Computed properties of Na2GeBrCl3 (Amm2)

Na2GeBrCl3 was built from Na2SnBr4 (Cmmm; itself a constructed crystal) by replacing Sn by Ge, then replacing 75% of the Br by Cl in an ordered pattern.

HSE06: hybrid DFT (our DFT code), gave the structure
r2SCAN: meta-GGA DFT (our DFT code), relaxed for itself
RPA@r2SCAN: random-phase approximation (VASP), at the HSE06 geometry

Computing times, on virtual CPUs of a shared AMD EPYC server
Method | k-points | One run
HSE06 (our DFT code) | 4×4×7 | 80 s on 2 CPUs
r2SCAN (our DFT code) | 4×4×7 | 49 s on 1 CPU
revTPSS (VASP) | 4×4×7 | not given
HISS (our DFT code) | 3×3×4 | 70 s on 1 CPU
RPA@r2SCAN (VASP) | n/a | not given
One run is the wall time to compute the 7-atom cell from scratch, at fixed geometry with those k-points, plus any analysis of its bands, orbitals and charges, which differs between methods. Semilocal runs correct the energies, forces and stresses of HISS (our DFT code) for a coarse k-mesh, and a single run's time leaves them out. The RPA's time for a cell covers about twenty starts of its program, on the primitive cell and several k-meshes, which count as one run.

The formation energy's elemental references include the Br2 molecule. The RPA's numerical error is about 5 meV per atom in a crystal with a clear gap and 15 in one without, or at times three times that, so it doesn't resolve smaller differences.

data_Na2GeBrCl3
_symmetry_space_group_name_H-M 'Amm2'
_symmetry_Int_Tables_number 38
_cell_length_a 3.988
_cell_length_b 11.744
_cell_length_c 8.003
_cell_angle_alpha 90
_cell_angle_beta 90
_cell_angle_gamma 90
loop_
_atom_site_label
_atom_site_fract_x
_atom_site_fract_y
_atom_site_fract_z
Na1 0 0.2606 0.2582
Br1 0 0 0.2513
Cl1 0 0 0.7267
Cl2 0.5 0.2716 0.0045
Ge1 0.5 0 0.4965

Property | HSE06 | r2SCAN | RPA@r2SCAN
Band gap (eV) | 3.89 | 3.34 | n/a
Formation energy (eV/atom) | −1.405 | −1.517 | −1.490
Volume per atom (Å³) | 26.78 | 25.95 | n/a
Harmonic-mean electron mass (m_e) | n/a | 0.624 | n/a

In HSE06 the gap is indirect. Local-orbital LDA in the program SIESTA disagrees on the volume per atom, giving 23.42 Å³. TM in the program VASP has no result, as its relaxation didn't settle in 14 steps.

At 0 K, HSE06 finds it unstable, with imaginary vibration at the zone centre (down to 69i cm⁻¹), though local-orbital LDA in the program SIESTA finds no imaginary vibration at the zone centre.